Cd2Si2SbPAs2 (C2)

This crystal was built from CdSiPAs (I212121; itself a constructed crystal) by replacing 50% of the P by Sb in an ordered pattern.

How was it computed?
We optimised the atoms and lattice with plane-wave HSE06 in VASP, keeping the symmetry. For comparison we relaxed it with r2SCAN (VASP).

Computing times, on virtual CPUs of a shared Intel Xeon server
Method | k-points | One run
HSE06 (VASP) | 2×2×2 | not given
r2SCAN (VASP) | 6×6×6 | not given
GLLB-SC (GPAW) | 6×6×6 | 6.6 min on 2 CPUs
TASK (GPAW) | 6×6×6 | 8.4 min on 4 CPUs
DD-RSH-CAM (VASP) | 3×3×3 | not given
G0W0@HSE06 (VASP) | 3×3×3 | not given
evGW0@PBEsol (VASP) | 3×3×3 | not given
One run is the wall time to compute the 8-atom cell from scratch, at fixed geometry with those k-points, plus any analysis of its bands, orbitals and charges, which differs between methods. One run of DD-RSH-CAM (VASP) leaves out the run for its permittivity. Semilocal runs correct the energies, forces and stresses of HSE06 (VASP) for a coarse k-mesh, and a single run's time leaves them out.

Spin-orbit coupling is left out of the properties listed below, though the crystal holds Sb. The formation energy's elemental references include orthorhombic P. The HSE06 k-mesh is coarse, which can put its gap about 0.1 eV off.

What does the calculation predict?
Property | Method and value
Band gap (eV) | HSE06 gives 1.34, r2SCAN gives 0.93
Formation energy (eV/atom) | HSE06 gives −0.151, r2SCAN gives −0.148
Volume per atom (Å³) | HSE06 gives 24.61, r2SCAN gives 24.69
Bulk modulus (GPa) | HSE06 gives 67, r2SCAN gives 67

In HSE06 the gap is direct; the valence edge is mainly As p and Sb p. The self-consistent evGW0@PBEsol in the program VASP gives a band gap of 1.18 eV. LDA in the program GPAW disagrees on the band gap, giving 0.43 eV. Local-orbital vdW-DF-C09 in the program SIESTA disagrees on the band gap, giving 0.52 eV.

What is known of its stability?
At 0 K, PBEsol in the program VASP finds no imaginary vibration at the zone centre.

Where are the atoms?
The crystal is monoclinic (C2). Its primitive cell in extended XYZ format, in Å:
8
Lattice="-2.9078 2.978 5.4777 3.0787 -2.978 5.5682 2.9078 2.978 -5.4777" pbc="T T T"
Si 3.115 1.585 1.452
Si 2.956 -1.393 4.161
Sb 1.497 0.222 0.023
P 1.582 -0.243 5.546
As 1.783 3.017 2.785
As 4.289 0.039 2.828
Cd -0.091 4.342 1.402
Cd 0.177 1.364 4.121